Relaxed surfaces of Mg3GaO (Pm-3m)

Miller indices refer to the conventional cell with roughly a = 4.3 Å. A slab's termination, or an adsorbate's site, needn't be the most stable one. Unless it was free, the lattice is the bulk crystal's, which may come from another functional.

A (100) slab (4 Ga, 12 Mg and 4 O atoms), relaxed in PBEsol with the first 10 atoms held:
20
Lattice="4.2426 0 0 0 4.2426 0 0 0 29.1692" pbc="T T F"
Ga 0 0 11.403
Mg 2.121 2.121 11.403
Mg 2.121 0 13.524
Mg 0 2.121 13.524
O 2.121 2.121 13.524
Ga 0 0 15.645
Mg 2.121 2.121 15.645
Mg 2.121 0 17.767
Mg 0 2.121 17.767
O 2.121 2.121 17.767
Mg 2.121 2.121 7.078
Ga 0 0 7.252
Mg 2.121 0 9.303
Mg 0 2.121 9.303
O 2.121 2.121 9.304
Ga 0 0 19.893
Mg 2.121 2.121 19.857
Mg 2.121 0 21.883
Mg 0 2.121 21.883
O 2.121 2.121 21.97

A (110) slab (5 Ga, 15 Mg and 5 O atoms), relaxed in PBEsol:
25
Lattice="4.2426 0 0 0 6 0 0 0 29.3199" pbc="T T F"
Mg 2.121 1.698 7.546
Ga 0 2.816 8.727
Mg 0 5.836 8.659
O 2.121 5.981 8.727
Mg 2.121 4.258 9.841
Mg 2.121 1.308 10.328
Mg 0 3.063 11.632
Ga 0 0.021 11.704
O 2.121 3.054 11.66
Mg 2.121 4.63 13.088
Mg 2.121 1.631 13.203
Mg 0 0.094 14.66
O 2.121 0.13 14.66
Ga 0 3.149 14.66
Mg 2.121 1.631 16.117
Mg 2.121 4.63 16.232
Ga 0 0.021 17.616
Mg 0 3.063 17.688
O 2.121 3.054 17.66
Mg 2.121 1.308 18.992
Mg 2.121 4.258 19.479
Ga 0 2.816 20.593
O 2.121 5.981 20.593
Mg 0 5.836 20.661
Mg 2.121 1.698 21.774

A (211) slab (6 Ga, 18 Mg and 6 O atoms), relaxed in PBEsol:
30
Lattice="6 0 0 0 7.3484 0 0 0 24.7123" pbc="T T F"
Mg 4.883 0.079 7.309
Mg 2.841 2.267 8
Ga 5.941 2.473 7.991
O 5.924 6.071 8.234
Mg 1.511 4.948 8.537
Mg 4.563 4.793 8.899
O 2.919 3.672 9.687
Ga 3.052 7.301 9.665
Mg 0.187 7.308 9.791
Mg 4.412 2.367 10.603
Mg 1.378 2.55 10.604
Mg 2.895 4.938 11.388
O 5.994 1.219 11.565
Ga 5.944 4.861 11.557
Mg 4.556 7.256 12.315
Mg 1.556 0.093 12.397
O 2.994 6.13 13.147
Ga 2.944 2.488 13.156
Mg 5.895 2.41 13.324
Mg 4.378 4.799 14.108
Mg 1.412 4.981 14.109
Mg 3.187 0.04 14.921
Ga 0.052 0.047 15.048
O 5.919 3.676 15.025
Mg 1.563 2.555 15.814
Mg 4.511 2.401 16.175
O 2.924 1.278 16.478
Ga 2.941 4.876 16.722
Mg 5.841 5.082 16.713
Mg 1.883 7.269 17.403

A (210) slab (12 Ga, 36 Mg and 12 O atoms), relaxed in PBEsol:
60
Lattice="8.4852 0 0 0 9.4868 0 0 0 25.7042" pbc="T T F"
Mg 2.104 0.967 7.392
Ga 8.45 5.79 7.428
Mg 8.116 8.575 7.662
Mg 6.505 3.749 8.119
Mg 2.008 3.914 8.072
O 2.402 8.655 8.22
O 6.255 8.498 8.325
Mg 4.359 8.907 8.361
Ga 4.216 2.166 8.807
Mg 2.088 6.788 8.909
Ga 0.046 1.93 8.959
Mg 6.362 6.697 9.147
Mg 6.576 0.163 9.909
Mg 0.02 4.765 10.091
O 2.147 4.805 10.058
Mg 4.23 4.767 10.082
O 6.338 4.781 10.079
Mg 1.95 9.413 10.059
Mg 2.153 2.872 10.914
Mg 6.347 2.921 11.001
Ga 0.007 7.574 10.98
Ga 4.228 7.584 11.005
Mg 4.251 0.924 11.731
O 6.372 0.989 11.817
O 2.133 0.951 11.877
Mg 2.092 5.747 11.904
Mg 0.012 1.035 11.972
Mg 6.415 5.694 11.958
Ga 0.014 3.818 12.839
Mg 6.375 8.531 12.77
Ga 4.256 3.771 12.866
Mg 2.133 8.546 12.935
Mg 2.172 1.896 13.746
Mg 4.255 6.554 13.732
Mg 6.334 1.842 13.8
O 6.376 6.638 13.827
O 2.13 6.6 13.887
Mg 0.009 6.666 13.973
Ga 4.25 0.016 14.724
Ga 8.47 0.005 14.699
Mg 2.104 4.669 14.703
Mg 6.396 4.718 14.79
O 2.096 2.809 15.625
Mg 4.262 2.824 15.613
O 6.39 2.785 15.646
Mg 8.473 2.823 15.622
Mg 6.193 7.664 15.645
Mg 2.334 7.427 15.795
Mg 2.12 0.893 16.558
Ga 4.289 5.659 16.745
Mg 6.33 0.802 16.795
Ga 8.459 5.424 16.897
Mg 0.116 8.169 17.343
O 2.013 8.578 17.379
O 6.645 8.421 17.484
Mg 6.25 3.676 17.632
Mg 2.262 3.84 17.585
Mg 3.873 8.501 18.042
Ga 4.208 1.799 18.277
Mg 6.347 6.622 18.312

A (310) slab (16 Ga, 48 Mg and 16 O atoms), relaxed in PBEsol:
80
Lattice="8.4852 0 0 0 13.4164 0 0 0 25.0531" pbc="T T F"
Mg 2.121 10.907 7.245
Mg 2.121 4.664 7.401
O 2.121 2.656 7.866
O 6.364 2.535 8.026
Mg 4.335 2.776 7.97
Mg 8.393 2.776 7.97
Ga 4.263 9.393 8
Ga 8.465 9.393 8
Mg 6.364 7.361 8.449
Mg 2.121 7.558 8.413
Mg 2.121 0.715 8.528
Mg 6.364 0.789 8.925
Ga 0.074 5.469 9.046
Ga 4.169 5.469 9.046
O 2.121 12.114 9.082
Mg 4.28 12.068 9.123
Mg 8.448 12.068 9.123
O 6.364 12.206 9.275
Mg 6.364 3.771 9.634
Mg 6.364 10.107 9.676
Mg 2.121 3.241 9.934
Mg 2.121 10.088 10.049
Mg 0.003 8.049 10.545
Mg 4.239 8.049 10.545
O 6.364 8.072 10.546
Ga 0.08 1.334 10.556
Ga 4.163 1.334 10.556
O 2.121 8.027 10.64
Mg 2.121 6.003 11.039
Mg 2.121 12.798 11.184
Mg 6.364 6.143 11.296
Mg 6.364 12.584 11.285
O 6.364 4.075 11.731
Mg 4.251 4.03 11.824
Mg 8.477 4.03 11.824
Ga 0.021 10.76 11.844
Ga 4.222 10.76 11.844
O 2.121 4.027 11.88
Mg 6.364 1.987 12.306
Mg 6.364 8.898 12.436
Mg 2.121 8.543 12.617
Mg 2.121 2.038 12.747
Ga 4.263 6.681 13.209
Ga 8.464 6.681 13.209
Mg 0.009 13.411 13.229
Mg 4.234 13.411 13.229
O 6.364 13.414 13.173
O 2.121 13.366 13.322
Mg 2.121 4.857 13.768
Mg 2.121 11.299 13.757
Mg 6.364 4.643 13.869
Mg 6.364 11.438 14.014
O 6.364 9.414 14.413
Ga 4.322 2.691 14.497
Ga 8.406 2.691 14.497
O 2.121 9.369 14.507
Mg 4.246 9.392 14.508
Mg 8.482 9.392 14.508
Mg 6.364 7.353 15.004
Mg 6.364 0.784 15.12
Mg 2.121 0.254 15.419
Mg 2.121 7.334 15.377
O 2.121 5.236 15.779
Mg 0.037 5.374 15.93
Mg 4.205 5.374 15.93
O 6.364 5.327 15.971
Ga 4.317 11.972 16.007
Ga 8.411 11.972 16.007
Mg 2.121 3.236 16.128
Mg 6.364 3.31 16.525
Mg 6.364 9.883 16.64
Mg 2.121 10.08 16.604
O 2.121 1.49 17.027
Mg 0.092 1.249 17.083
Mg 4.15 1.249 17.083
Ga 0.021 8.048 17.053
Ga 4.222 8.048 17.053
O 6.364 1.369 17.188
Mg 6.364 12.777 17.652
Mg 6.364 6.535 17.808
